Relaxed structures from a DFT study of SiMe3(NHSiMe3) adsorbed on hydroxylated anatase TiO2(001), with 4.7 terminal OH per nm²

They can include metastable forms and reference structures, such as a clean host or a free molecule. Learned potentials proposed many of the starting structures, and made any amorphous part.

A slab (C6H31NO78Si2Ti36), relaxed in r2SCAN+rVV10 with the first 63 atoms held:
154
Lattice="11.3252 0 0 0 11.3252 0 0 0 36" pbc="T T F"
H 8.209 0.358 5
H 1.219 0.565 5.51
H 5.074 3.08 5.616
O 7.602 0.597 5.709
H 11.316 2.146 5.725
O 0.296 0.587 5.818
O 3.492 0.589 5.821
H 3.692 1.567 5.768
H 7.426 2.144 5.76
O 11.254 3.138 5.788
O 4.137 3.077 5.883
O 7.269 3.125 5.881
O 0.017 5.879 6.621
O 3.733 5.895 6.627
O 7.56 5.909 6.598
O 11.28 9.149 6.622
O 3.805 9.166 6.598
O 7.571 9.197 6.658
Ti 11.31 4.165 7.205
Ti 3.755 10.856 7.22
Ti 7.536 10.867 7.233
Ti 3.772 4.221 7.28
Ti 7.527 4.213 7.252
Ti 11.322 10.812 7.269
Ti -0.001 7.499 7.414
Ti 3.772 7.538 7.405
Ti 7.549 7.511 7.417
O 9.453 11.131 7.65
O 5.666 11.151 7.643
O 1.909 3.917 7.657
O 9.411 4.004 7.693
O 5.644 4.198 7.778
O 5.663 7.532 7.775
O 9.434 7.519 7.785
O 1.884 7.566 7.78
O 1.871 10.9 7.752
O 3.765 3.738 9.233
O 7.541 3.722 9.218
O 11.323 3.737 9.187
O 7.551 11.246 9.197
O 11.315 11.25 9.237
O 3.781 11.277 9.204
O 3.774 7.502 9.328
O 7.546 7.479 9.333
O 11.324 7.494 9.337
Ti 1.874 3.714 9.639
Ti 9.431 3.734 9.633
Ti 5.655 11.305 9.639
Ti 9.438 11.298 9.65
Ti 5.659 3.75 9.663
Ti 1.887 7.501 9.727
Ti 5.658 7.518 9.728
Ti 9.437 7.51 9.728
Ti 1.89 11.271 9.658
O 1.877 1.839 10.058
O 5.665 1.846 10.059
O 9.434 1.844 10.06
O 1.883 5.615 10.093
O 5.657 5.631 10.125
O 9.435 5.617 10.103
O 1.894 9.389 10.119
O 5.66 9.404 10.093
O 9.427 9.398 10.096
O 5.645 11.287 11.609
O 9.446 11.293 11.639
O 1.878 3.723 11.671
O 5.666 3.723 11.694
O 9.419 3.726 11.678
O 1.886 7.511 11.668
O 5.654 7.517 11.697
O 9.427 7.506 11.686
O 1.874 11.293 11.658
Ti 1.882 9.413 12.039
Ti 5.653 9.411 12.03
Ti 9.429 9.413 12.028
Ti 5.652 1.831 12.085
Ti 1.88 1.861 12.112
Ti 9.435 1.865 12.098
Ti 1.88 5.611 12.092
Ti 5.661 5.589 12.122
Ti 9.43 5.599 12.124
O 3.767 9.413 12.436
O 7.542 9.406 12.421
O 11.319 9.371 12.428
O 3.765 1.838 12.537
O 7.549 1.807 12.508
O 11.313 1.839 12.546
O 3.773 5.615 12.527
O 11.32 5.593 12.54
O 7.538 5.623 12.573
O 5.671 1.461 13.991
O 1.892 6.043 13.985
O 1.878 9.405 13.996
O 9.43 9.403 13.975
O 5.658 9.461 13.98
O 1.886 1.698 14.088
O 9.406 1.694 14.088
O 5.625 5.792 14.109
O 9.45 5.854 14.072
Ti 7.542 9.386 14.342
Ti 11.316 9.381 14.341
Ti 3.769 9.424 14.356
Ti -0.001 1.438 14.531
Ti 3.784 1.415 14.52
Ti 7.545 1.376 14.476
Ti 7.55 6.047 14.549
Ti 0.009 6.066 14.505
Ti 3.765 6.097 14.48
O 3.807 7.774 15.127
O 7.524 7.762 15.132
O 7.59 11.04 15.133
O 11.299 11.075 15.074
O 11.302 7.765 15.154
O 3.734 11.054 15.16
O 4.051 2.474 15.924
O 7.23 2.458 15.948
O 0.266 4.951 15.864
O 3.397 4.959 15.888
H 3.846 3.452 15.978
H 0.112 3.965 15.987
H 7.542 4.027 16.029
O 7.584 5.019 15.97
O 11.275 2.415 16.052
H 2.449 4.937 16.113
H 6.288 2.462 16.199
H 9.516 10.339 16.721
H 10.874 2.04 16.922
H 1.437 0.046 17.037
H 9.821 4.525 17.577
H 10.26 8.994 17.597
C 9.768 9.964 17.714
H 9.218 1.38 17.976
C 1.307 11.135 18.093
N 10.172 1.461 18.323
H 8.831 9.791 18.251
H 1.72 10.135 18.262
H 8.366 4.069 18.455
H 1.309 3.297 18.604
C 9.431 4.284 18.566
Si 10.85 11.175 18.637
H 1.915 0.512 18.667
H 9.512 5.186 19.178
Si 10.319 2.872 19.385
C 0.818 3.206 19.577
H 1.325 2.414 20.134
H 0.978 4.14 20.12
C 10.81 10.737 20.455
H 11.155 9.705 20.578
H 9.805 10.802 20.875
H 8.494 2.259 20.952
H 0.145 0.045 21.053
C 9.529 2.595 21.058
H 9.508 3.538 21.611
H 10.057 1.863 21.669

A slab (C6H31NO78Si2Ti36), relaxed in r2SCAN+rVV10 with the first 63 atoms held:
154
Lattice="11.3252 0 0 0 11.3252 0 0 0 36" pbc="T T F"
H 8.209 0.358 5
H 1.219 0.565 5.51
H 5.074 3.08 5.616
O 7.602 0.597 5.709
H 11.316 2.146 5.725
O 0.296 0.587 5.818
O 3.492 0.589 5.821
H 3.692 1.567 5.768
H 7.426 2.144 5.76
O 11.254 3.138 5.788
O 4.137 3.077 5.883
O 7.269 3.125 5.881
O 0.017 5.879 6.621
O 3.733 5.895 6.627
O 7.56 5.909 6.598
O 11.28 9.149 6.622
O 3.805 9.166 6.598
O 7.571 9.197 6.658
Ti 11.31 4.165 7.205
Ti 3.755 10.856 7.22
Ti 7.536 10.867 7.233
Ti 3.772 4.221 7.28
Ti 7.527 4.213 7.252
Ti 11.322 10.812 7.269
Ti -0.001 7.499 7.414
Ti 3.772 7.538 7.405
Ti 7.549 7.511 7.417
O 9.453 11.131 7.65
O 5.666 11.151 7.643
O 1.909 3.917 7.657
O 9.411 4.004 7.693
O 5.644 4.198 7.778
O 5.663 7.532 7.775
O 9.434 7.519 7.785
O 1.884 7.566 7.78
O 1.871 10.9 7.752
O 3.765 3.738 9.233
O 7.541 3.722 9.218
O 11.323 3.737 9.187
O 7.551 11.246 9.197
O 11.315 11.25 9.237
O 3.781 11.277 9.204
O 3.774 7.502 9.328
O 7.546 7.479 9.333
O 11.324 7.494 9.337
Ti 1.874 3.714 9.639
Ti 9.431 3.734 9.633
Ti 5.655 11.305 9.639
Ti 9.438 11.298 9.65
Ti 5.659 3.75 9.663
Ti 1.887 7.501 9.727
Ti 5.658 7.518 9.728
Ti 9.437 7.51 9.728
Ti 1.89 11.271 9.658
O 1.877 1.839 10.058
O 5.665 1.846 10.059
O 9.434 1.844 10.06
O 1.883 5.615 10.093
O 5.657 5.631 10.125
O 9.435 5.617 10.103
O 1.894 9.389 10.119
O 5.66 9.404 10.093
O 9.427 9.398 10.096
O 5.65 11.294 11.629
O 9.417 11.286 11.627
O 1.88 3.721 11.671
O 5.651 3.726 11.691
O 9.433 3.722 11.681
O 1.874 7.514 11.663
O 5.653 7.514 11.695
O 9.441 7.505 11.688
O 1.893 11.293 11.658
Ti 1.88 9.415 12.038
Ti 5.651 9.415 12.029
Ti 9.429 9.408 12.028
Ti 5.652 1.846 12.107
Ti 9.418 1.849 12.089
Ti 1.888 1.863 12.107
Ti 1.879 5.616 12.089
Ti 5.661 5.595 12.123
Ti 9.441 5.591 12.123
O 3.766 9.394 12.433
O 7.541 9.378 12.419
O 11.317 9.398 12.431
O 7.54 1.835 12.511
O 11.322 1.798 12.525
O 0.001 5.586 12.539
O 3.772 5.612 12.527
O 3.758 1.825 12.561
O 7.543 5.614 12.573
O 9.425 1.588 14.028
O 1.891 6.095 13.969
O 1.879 9.404 13.994
O 5.655 9.444 13.977
O 9.426 9.431 13.979
O 5.67 1.609 14.052
O 1.858 1.74 14.112
O 5.628 5.802 14.108
O 9.461 5.851 14.072
Ti 7.54 9.37 14.335
Ti 11.315 9.406 14.35
Ti 3.766 9.414 14.351
Ti 7.549 1.388 14.505
Ti 11.324 1.421 14.488
Ti 7.557 6.029 14.54
Ti 0.018 6.097 14.506
Ti 3.762 6.101 14.475
Ti 3.776 1.436 14.556
O 7.534 7.747 15.131
O 3.811 7.777 15.139
O 7.535 11.04 15.105
O 3.747 11.062 15.134
O 11.323 11.076 15.111
O 11.288 7.791 15.158
O 3.358 4.94 15.841
O 0.324 5.012 15.883
O 7.606 4.955 15.928
O 3.887 2.408 16.036
O 7.636 2.385 16.021
O 11.036 2.528 15.952
H 0.097 4.039 15.968
H 7.623 3.956 15.996
H 3.783 3.398 16.058
H 2.404 4.935 16.056
H 10.129 2.497 16.292
H 5.696 10.431 16.718
H 7.144 2.079 16.881
H 8.909 0.035 17.084
H 5.742 4.593 17.395
H 6.367 9.122 17.7
C 5.891 10.105 17.741
H 5.408 1.56 17.787
N 6.325 1.625 18.232
H 4.926 9.984 18.24
C 8.756 11.25 18.158
H 4.346 4.144 18.382
C 5.408 4.402 18.414
H 8.642 3.75 18.468
H 9.169 10.282 18.454
Si 6.955 0.019 18.644
H 9.344 0.694 18.666
H 5.498 5.341 18.968
Si 6.389 3.069 19.258
C 8.189 3.527 19.437
H 8.769 2.731 19.912
H 8.294 4.42 20.059
C 6.868 10.986 20.477
H 7.181 9.951 20.645
H 4.637 2.355 20.869
C 5.632 2.8 20.948
H 5.859 11.096 20.878
H 7.536 0.298 21.06
H 5.516 3.768 21.443
H 6.232 2.166 21.6

A slab (C6H31NO78Si2Ti36), relaxed in r2SCAN+rVV10 with the first 63 atoms held:
154
Lattice="11.3252 0 0 0 11.3252 0 0 0 36" pbc="T T F"
H 8.209 0.358 5
H 1.219 0.565 5.51
H 5.074 3.08 5.616
O 7.602 0.597 5.709
H 11.316 2.146 5.725
O 0.296 0.587 5.818
O 3.492 0.589 5.821
H 3.692 1.567 5.768
H 7.426 2.144 5.76
O 11.254 3.138 5.788
O 4.137 3.077 5.883
O 7.269 3.125 5.881
O 0.017 5.879 6.621
O 3.733 5.895 6.627
O 7.56 5.909 6.598
O 11.28 9.149 6.622
O 3.805 9.166 6.598
O 7.571 9.197 6.658
Ti 11.31 4.165 7.205
Ti 3.755 10.856 7.22
Ti 7.536 10.867 7.233
Ti 3.772 4.221 7.28
Ti 7.527 4.213 7.252
Ti 11.322 10.812 7.269
Ti -0.001 7.499 7.414
Ti 3.772 7.538 7.405
Ti 7.549 7.511 7.417
O 9.453 11.131 7.65
O 5.666 11.151 7.643
O 1.909 3.917 7.657
O 9.411 4.004 7.693
O 5.644 4.198 7.778
O 5.663 7.532 7.775
O 9.434 7.519 7.785
O 1.884 7.566 7.78
O 1.871 10.9 7.752
O 3.765 3.738 9.233
O 7.541 3.722 9.218
O 11.323 3.737 9.187
O 7.551 11.246 9.197
O 11.315 11.25 9.237
O 3.781 11.277 9.204
O 3.774 7.502 9.328
O 7.546 7.479 9.333
O 11.324 7.494 9.337
Ti 1.874 3.714 9.639
Ti 9.431 3.734 9.633
Ti 5.655 11.305 9.639
Ti 9.438 11.298 9.65
Ti 5.659 3.75 9.663
Ti 1.887 7.501 9.727
Ti 5.658 7.518 9.728
Ti 9.437 7.51 9.728
Ti 1.89 11.271 9.658
O 1.877 1.839 10.058
O 5.665 1.846 10.059
O 9.434 1.844 10.06
O 1.883 5.615 10.093
O 5.657 5.631 10.125
O 9.435 5.617 10.103
O 1.894 9.389 10.119
O 5.66 9.404 10.093
O 9.427 9.398 10.096
O 1.882 11.291 11.649
O 5.659 11.289 11.607
O 9.435 11.296 11.637
O 1.861 3.715 11.671
O 5.674 3.72 11.694
O 9.439 3.724 11.678
O 1.9 7.505 11.687
O 5.651 7.522 11.694
O 9.435 7.513 11.684
Ti 1.888 9.406 12.037
Ti 5.662 9.411 12.028
Ti 9.432 9.416 12.027
Ti 5.658 1.834 12.079
Ti 1.88 1.852 12.102
Ti 9.429 1.871 12.088
Ti 1.885 5.597 12.116
Ti 5.669 5.594 12.127
Ti 9.438 5.607 12.125
O 3.774 9.434 12.433
O 7.547 9.403 12.426
O 11.324 9.387 12.424
O 3.764 1.84 12.527
O 7.555 1.812 12.514
O 11.308 1.801 12.541
O 3.776 5.583 12.541
O 0 5.603 12.553
O 7.551 5.611 12.562
O 5.668 1.461 13.983
O 1.893 5.918 14.044
O 1.884 9.448 13.989
O 9.439 9.442 13.977
O 5.661 9.477 13.985
O 1.877 1.668 14.076
O 9.415 1.733 14.1
O 5.657 5.869 14.074
O 9.446 5.916 14.055
Ti 7.548 9.419 14.348
Ti 11.322 9.418 14.338
Ti 3.774 9.453 14.346
Ti 3.782 1.43 14.498
Ti 7.542 1.406 14.484
Ti 11.308 1.433 14.507
Ti 0.002 6.096 14.533
Ti 3.777 6.093 14.504
Ti 7.559 6.087 14.547
O 0.009 7.807 15.145
O 3.777 7.783 15.09
O 7.536 7.803 15.144
O 7.59 11.071 15.142
O 11.321 11.095 15.114
O 3.743 11.076 15.17
O 4.013 2.543 15.865
O 7.178 2.529 15.9
H 3.896 3.542 15.939
O 11.312 2.506 16.006
H 7.534 4.087 16.037
H 11.295 4.099 16.033
O 0.038 5.092 15.983
O 3.727 5.07 15.997
O 7.591 5.079 15.984
H 6.233 2.538 16.136
H 0.564 2.269 16.744
H 1.992 8.393 16.799
H 3.343 5.416 16.878
H 5.26 7.341 17.021
H 2.301 2.937 17.511
H 2.772 9.724 17.663
C 2.276 8.757 17.788
H 1.728 6.009 18.026
C 5.152 7.576 18.079
H 5.567 8.576 18.239
H 5.141 4.082 18.32
N 2.691 5.932 18.352
H 1.357 8.926 18.356
C 1.915 3.134 18.513
H 0.867 3.442 18.456
H 5.776 6.875 18.639
Si 3.383 7.535 18.665
H 1.968 2.207 19.089
C 4.734 4.085 19.334
Si 2.914 4.484 19.332
H 4.909 3.098 19.77
H 5.309 4.806 19.92
C 3.391 7.941 20.493
H 3.711 8.978 20.629
H 2.403 7.837 20.945
C 2.286 4.671 21.083
H 1.243 4.998 21.098
H 4.088 7.314 21.053
H 2.333 3.706 21.595
H 2.868 5.384 21.667

A slab (C6H31NO78Si2Ti36), relaxed in r2SCAN+rVV10 with the first 63 atoms held:
154
Lattice="11.3252 0 0 0 11.3252 0 0 0 36" pbc="T T F"
H 8.209 0.358 5
H 1.219 0.565 5.51
H 5.074 3.08 5.616
O 7.602 0.597 5.709
H 11.316 2.146 5.725
O 0.296 0.587 5.818
O 3.492 0.589 5.821
H 3.692 1.567 5.768
H 7.426 2.144 5.76
O 11.254 3.138 5.788
O 4.137 3.077 5.883
O 7.269 3.125 5.881
O 0.017 5.879 6.621
O 3.733 5.895 6.627
O 7.56 5.909 6.598
O 11.28 9.149 6.622
O 3.805 9.166 6.598
O 7.571 9.197 6.658
Ti 11.31 4.165 7.205
Ti 3.755 10.856 7.22
Ti 7.536 10.867 7.233
Ti 3.772 4.221 7.28
Ti 7.527 4.213 7.252
Ti 11.322 10.812 7.269
Ti -0.001 7.499 7.414
Ti 3.772 7.538 7.405
Ti 7.549 7.511 7.417
O 9.453 11.131 7.65
O 5.666 11.151 7.643
O 1.909 3.917 7.657
O 9.411 4.004 7.693
O 5.644 4.198 7.778
O 5.663 7.532 7.775
O 9.434 7.519 7.785
O 1.884 7.566 7.78
O 1.871 10.9 7.752
O 3.765 3.738 9.233
O 7.541 3.722 9.218
O 11.323 3.737 9.187
O 7.551 11.246 9.197
O 11.315 11.25 9.237
O 3.781 11.277 9.204
O 3.774 7.502 9.328
O 7.546 7.479 9.333
O 11.324 7.494 9.337
Ti 1.874 3.714 9.639
Ti 9.431 3.734 9.633
Ti 5.655 11.305 9.639
Ti 9.438 11.298 9.65
Ti 5.659 3.75 9.663
Ti 1.887 7.501 9.727
Ti 5.658 7.518 9.728
Ti 9.437 7.51 9.728
Ti 1.89 11.271 9.658
O 1.877 1.839 10.058
O 5.665 1.846 10.059
O 9.434 1.844 10.06
O 1.883 5.615 10.093
O 5.657 5.631 10.125
O 9.435 5.617 10.103
O 1.894 9.389 10.119
O 5.66 9.404 10.093
O 9.427 9.398 10.096
O 5.646 11.286 11.606
O 9.451 11.294 11.639
O 1.878 3.724 11.671
O 5.669 3.724 11.694
O 9.42 3.727 11.677
O 1.89 7.51 11.667
O 5.66 7.517 11.699
O 9.425 7.506 11.687
O 1.874 11.292 11.659
Ti 1.885 9.413 12.04
Ti 5.657 9.41 12.031
Ti 9.431 9.414 12.029
Ti 5.651 1.83 12.08
Ti 1.878 1.861 12.111
Ti 9.438 1.866 12.098
Ti 1.882 5.612 12.092
Ti 5.668 5.589 12.125
Ti 9.429 5.6 12.125
O 3.77 9.412 12.437
O 7.545 9.413 12.424
O 11.322 9.366 12.429
O 3.765 1.842 12.529
O 7.55 1.81 12.505
O 11.314 1.841 12.546
O 3.777 5.616 12.53
O 11.321 5.594 12.541
O 7.54 5.623 12.579
O 5.666 1.439 13.977
O 1.893 6.047 13.985
O 1.881 9.394 13.996
O 9.434 9.41 13.977
O 5.661 9.457 13.981
O 1.889 1.693 14.083
O 9.407 1.697 14.087
O 5.63 5.784 14.118
O 9.452 5.851 14.075
Ti 7.545 9.396 14.346
Ti 11.319 9.374 14.342
Ti 3.772 9.417 14.357
Ti 3.785 1.409 14.509
Ti 7.541 1.384 14.468
Ti 11.322 1.432 14.534
Ti 0.01 6.059 14.506
Ti 3.768 6.093 14.481
Ti 7.554 6.051 14.561
O 3.813 7.769 15.131
O 7.531 7.767 15.133
O 7.586 11.049 15.134
O 11.317 11.071 15.07
O 11.301 7.76 15.158
O 3.734 11.051 15.154
O 4.065 2.472 15.912
O 7.185 2.498 15.898
O 0.272 4.936 15.857
O 3.387 4.948 15.881
H 3.847 3.448 15.965
H 0.099 3.961 16.01
H 7.518 4.051 16.037
O 7.6 5.042 16
O 11.287 2.384 16.069
H 6.241 2.493 16.143
H 2.433 4.918 16.085
H 9.502 10.685 16.806
H 1.724 10.887 16.911
H 11.165 1.939 16.984
H 10.081 9.1 17.332
H 9.467 3.934 17.552
H 1.629 9.335 17.745
C 9.795 10.1 17.677
C 1.553 10.418 17.88
H 7.999 1.208 18.119
H 8.915 9.98 18.311
N 11.105 1.315 18.543
H 2.371 10.718 18.542
C 9.811 3.966 18.588
H 10.791 4.45 18.591
Si 11.22 10.869 18.607
H 0.699 1.699 18.762
H 9.123 4.616 19.135
C 8.223 1.413 19.168
Si 9.861 2.277 19.366
H 7.43 2.064 19.548
H 8.171 0.475 19.723
H 11.305 9.171 20.394
C 11.165 10.255 20.375
H 10.207 10.468 20.854
H 0.628 10.7 20.986
C 10.296 2.454 21.176
H 11.269 2.934 21.304
H 10.33 1.49 21.688
H 9.558 3.077 21.689

The free adsorbate (C6H19NSi2), relaxed in r2SCAN+rVV10:
28
C6H19NSi2
Si -0.43 1.51 0.221
C -1.158 2.87 -0.834
H -2.211 2.677 -1.053
H -1.105 3.834 -0.324
H -0.63 2.965 -1.785
C -1.334 1.463 1.859
H -2.398 1.261 1.715
H -1.243 2.415 2.388
H -0.937 0.683 2.512
C 1.38 1.841 0.559
H 1.944 1.943 -0.371
H 1.838 1.035 1.137
H 1.507 2.762 1.133
C -0.84 -2.804 -1.299
Si 0.208 -1.501 -0.464
C 1.909 -1.5 -1.246
C 0.401 -1.884 1.357
N -0.594 0.023 -0.653
H -1.829 -2.877 -0.84
H -0.369 -3.787 -1.238
H -0.98 -2.578 -2.36
H 1.852 -1.275 -2.313
H 2.557 -0.75 -0.786
H 2.396 -2.472 -1.134
H 0.929 -2.83 1.499
H -0.569 -1.962 1.851
H 0.975 -1.112 1.875
H -1.271 0.051 -1.404
